Relaxed surfaces of Sc2InSe (P63/mmc)

Miller indices refer to the conventional cell with roughly a = 3.7 Å, c = 15.4 Å. A slab's termination, or an adsorbate's site, needn't be the most stable one. Unless it was free, the lattice is the bulk crystal's, which may come from another functional.

A (10-10) slab (6 In, 12 Sc and 6 Se atoms), relaxed in r2SCAN:
24
Lattice="3.6912 0 0 0 15.27 0 0 0 25.5556" pbc="T T F"
In 1.846 3.817 8.479
Sc 0 1.55 8.869
Sc 0 6.085 8.869
Se 1.846 7.98 9.356
Se 1.846 14.925 9.356
Sc 0 9.312 10.788
Sc 0 13.593 10.788
In 0 3.817 11.051
Sc 1.846 1.462 11.561
Sc 1.846 6.173 11.561
In 1.846 11.452 11.896
Se 0 0 12.778
Se 0 7.635 12.778
In 1.846 3.817 13.659
Sc 1.846 9.097 13.995
Sc 1.846 13.808 13.995
In 0 11.452 14.505
Sc 0 1.677 14.768
Sc 0 5.958 14.768
Se 1.846 0.345 16.2
Se 1.846 7.29 16.2
Sc 0 9.185 16.687
Sc 0 13.72 16.687
In 1.846 11.452 17.077

A (10-10) slab with O added as an adsorbate (12 In, 1 O, 24 Sc and 12 Se atoms), relaxed in r2SCAN with the first 32 atoms held:
49
Lattice="7.3824 0 0 0 15.27 0 0 0 25.5556" pbc="T T F"
In 1.846 3.817 7.229
In 5.537 3.817 7.229
Sc 0 1.55 7.619
Sc 3.691 1.55 7.619
Sc 0 6.085 7.619
Sc 3.691 6.085 7.619
Se 1.846 7.98 8.106
Se 5.537 7.98 8.106
Se 1.846 14.925 8.106
Se 5.537 14.925 8.106
Sc 0 9.312 9.538
Sc 3.691 9.312 9.538
Sc 0 13.593 9.538
Sc 3.691 13.593 9.538
In 0 3.817 9.801
In 3.691 3.817 9.801
Sc 1.846 1.462 10.311
Sc 5.537 1.462 10.311
Sc 1.846 6.173 10.311
Sc 5.537 6.173 10.311
In 1.846 11.452 10.646
In 5.537 11.452 10.646
Se 0 0 11.528
Se 3.691 0 11.528
Se 0 7.635 11.528
Se 3.691 7.635 11.528
In 1.846 3.817 12.409
In 5.537 3.817 12.409
Sc 1.846 9.097 12.745
Sc 5.537 9.097 12.745
Sc 1.846 13.808 12.745
Sc 5.537 13.808 12.745
In 3.759 11.45 13.421
In 7.316 11.451 13.414
Sc 3.703 1.692 13.507
Sc 7.37 1.693 13.506
Sc 0.044 5.938 13.487
Sc 3.647 5.938 13.487
Se 5.537 7.197 14.839
Se 5.537 0.348 14.93
Se 1.844 0.415 14.937
Se 1.845 7.373 14.979
Sc 3.644 13.817 15.448
Sc 0.046 13.814 15.45
Sc 3.865 9.223 15.64
Sc 7.208 9.229 15.639
In 1.847 11.476 15.965
In 5.534 11.833 16.332
O 5.537 9.674 16.615

A (10-10) slab with O added as an adsorbate (12 In, 1 O, 24 Sc and 12 Se atoms), relaxed in r2SCAN with the first 32 atoms held:
49
Lattice="7.3824 0 0 0 15.27 0 0 0 25.5556" pbc="T T F"
In 1.846 3.817 7.229
In 5.537 3.817 7.229
Sc 0 1.55 7.619
Sc 3.691 1.55 7.619
Sc 0 6.085 7.619
Sc 3.691 6.085 7.619
Se 1.846 7.98 8.106
Se 5.537 7.98 8.106
Se 1.846 14.925 8.106
Se 5.537 14.925 8.106
Sc 0 9.312 9.538
Sc 3.691 9.312 9.538
Sc 0 13.593 9.538
Sc 3.691 13.593 9.538
In 0 3.817 9.801
In 3.691 3.817 9.801
Sc 1.846 1.462 10.311
Sc 5.537 1.462 10.311
Sc 1.846 6.173 10.311
Sc 5.537 6.173 10.311
In 1.846 11.452 10.646
In 5.537 11.452 10.646
Se 0 0 11.528
Se 3.691 0 11.528
Se 0 7.635 11.528
Se 3.691 7.635 11.528
In 1.846 3.817 12.409
In 5.537 3.817 12.409
Sc 1.846 9.097 12.745
Sc 5.537 9.097 12.745
Sc 1.846 13.808 12.745
Sc 5.537 13.808 12.745
In 0 11.452 13.248
In 3.691 11.452 13.266
Sc 3.691 1.658 13.523
Sc 3.691 5.974 13.52
Sc 0 2.18 14.139
Sc 0 5.43 14.158
Se 1.847 0.334 14.979
Se 5.535 0.334 14.979
Se 1.845 7.291 14.978
Se 5.538 7.291 14.978
O 0 3.8 15.108
Sc 0 9.178 15.444
Sc 0 13.719 15.445
Sc 3.691 9.181 15.458
Sc 3.691 13.714 15.46
In 1.852 11.447 15.815
In 5.531 11.447 15.815

A (10-10) slab (12 In, 24 Sc and 12 Se atoms), relaxed in r2SCAN with the first 32 atoms held:
48
Lattice="7.3824 0 0 0 15.27 0 0 0 25.5556" pbc="T T F"
In 1.846 3.817 7.229
In 5.537 3.817 7.229
Sc 0 1.55 7.619
Sc 3.691 1.55 7.619
Sc 0 6.085 7.619
Sc 3.691 6.085 7.619
Se 1.846 7.98 8.106
Se 5.537 7.98 8.106
Se 1.846 14.925 8.106
Se 5.537 14.925 8.106
Sc 0 9.312 9.538
Sc 3.691 9.312 9.538
Sc 0 13.593 9.538
Sc 3.691 13.593 9.538
In 0 3.817 9.801
In 3.691 3.817 9.801
Sc 1.846 1.462 10.311
Sc 5.537 1.462 10.311
Sc 1.846 6.173 10.311
Sc 5.537 6.173 10.311
In 1.846 11.452 10.646
In 5.537 11.452 10.646
Se 0 0 11.528
Se 3.691 0 11.528
Se 0 7.635 11.528
Se 3.691 7.635 11.528
In 1.846 3.817 12.409
In 5.537 3.817 12.409
Sc 1.846 9.097 12.745
Sc 5.537 9.097 12.745
Sc 1.846 13.808 12.745
Sc 5.537 13.808 12.745
In 0 11.453 13.24
In 3.691 11.453 13.24
Sc 0 1.68 13.515
Sc 3.691 1.68 13.515
Sc 0 5.955 13.515
Sc 3.691 5.955 13.515
Se 1.846 0.351 14.952
Se 5.537 0.351 14.952
Se 1.846 7.284 14.952
Se 5.537 7.284 14.952
Sc 0 9.18 15.433
Sc 3.691 9.18 15.433
Sc 0 13.725 15.433
Sc 3.691 13.725 15.433
In 1.846 11.453 15.81
In 5.537 11.453 15.808
